Relaxed point defects in InNb3O9 (P21)

Each is one defect in a periodic cell, named by the atoms that it adds and removes. Nearby atoms may have rearranged, and its site needn't be the most stable one. Unless it was free, the lattice is the bulk crystal's, which may come from another functional.

One O vacancy (In8Nb24O71), relaxed in r2SCAN:
103
Lattice="-0.1992 7.496 8.2629 0.1992 7.496 -8.2629 -10.1899 -22.488 0.0517" pbc="T T T"
O -0.623 5.921 -6.475
O -5.73 -6.426 -6.44
Nb -7.247 -9.475 -5.804
O -3.008 -0.146 -5.661
Nb -2.3 1.905 -5.719
O -1.536 3.61 -5.363
In -9.961 -15.078 -4.58
In -4.837 -0.096 -4.498
In -9.815 -10.952 -4.366
O -3.634 -2.427 -4.379
O -8.788 -13.011 -4.336
O -3.735 2.109 -4.334
O -6.377 -9.193 -3.904
O -6.376 -6.282 -3.857
O -1.268 1.365 -3.869
O -1.193 5.839 -3.88
In -0.083 3.659 -3.657
In -5.106 -3.809 -3.622
O -3.363 -0.174 -2.852
O -8.513 -15.185 -2.836
O -8.526 -7.729 -2.845
O -7.073 -11.409 -2.586
O -6.999 -3.968 -2.561
Nb -2.504 -1.918 -2.563
O -1.957 3.57 -2.577
Nb -7.749 -13.247 -2.46
Nb -2.645 5.616 -2.482
Nb -7.749 -9.404 -2.369
Nb -7.676 -5.767 -2.422
Nb -2.601 1.717 -2.426
O -4.266 -2.625 -1.839
O -9.369 -17.67 -1.738
O -4.278 -5.368 -1.726
O -4.312 2.167 -1.716
O -9.344 -12.891 -1.566
O -9.32 -10.103 -1.606
O -6.754 -13.814 -0.998
O -6.733 -1.663 -0.977
O -1.61 -1.628 -1.007
O -1.624 5.854 -0.993
O -1.656 8.695 -0.972
O -6.715 -9.071 -0.944
O -6.756 -6.328 -0.94
O -1.664 1.184 -0.948
O -4.474 -7.773 -0.18
O -4.499 -0.267 -0.213
O -9.599 -15.286 -0.11
O -9.591 -7.768 -0.085
Nb -5.067 -2.359 -0.102
Nb -5.137 -9.84 0.046
Nb -5.003 -6.075 -0.042
Nb -5.088 1.404 0.001
Nb -0.032 5.15 0.006
Nb -10.132 -21.071 0.068
Nb -10.164 -13.597 0.082
Nb -0.067 12.646 0.061
O -5.734 -11.515 0.222
O -5.684 -4.01 0.201
O -0.608 3.468 0.219
O -0.63 10.964 0.266
O -3.475 -5.358 1.026
O -3.43 -2.55 0.989
O -3.508 2.103 1.036
O -3.432 4.921 0.959
O -8.568 -17.587 1.116
O -8.584 -12.925 1.124
O -8.548 -10.104 1.083
O -8.562 -5.399 1.083
O -5.86 -1.586 1.687
O -0.827 5.862 1.728
O -5.898 -9.134 1.768
O -5.883 -6.41 1.823
O -0.837 1.127 1.821
O -0.852 8.597 1.851
Nb -2.554 5.546 2.446
Nb -7.599 -9.528 2.535
Nb -7.488 -5.686 2.541
Nb -2.55 -1.987 2.504
Nb -2.481 1.886 2.526
Nb -7.519 -13.141 2.581
O -8.25 -7.717 2.644
O -3.209 -0.172 2.621
O -8.298 -15.258 2.68
O -6.765 -11.443 2.942
O -6.841 -3.912 2.935
O -1.75 3.612 2.855
In -10.146 -14.92 3.726
In -5.016 -0.069 3.789
O -3.898 -2.435 3.918
O -3.939 2.107 3.932
O -9.02 -12.918 3.969
O -8.927 -10.007 3.966
O -1.504 1.232 4.348
O -1.362 5.97 4.313
O -6.465 -9.173 4.412
O -6.519 -6.213 4.406
In -5.349 -3.867 4.662
O -3.6 -0.171 5.431
O -2.206 3.614 5.657
Nb -7.947 -9.387 5.785
Nb -2.699 1.804 5.764
O -4.51 -2.642 6.48
O -9.58 -12.881 6.591
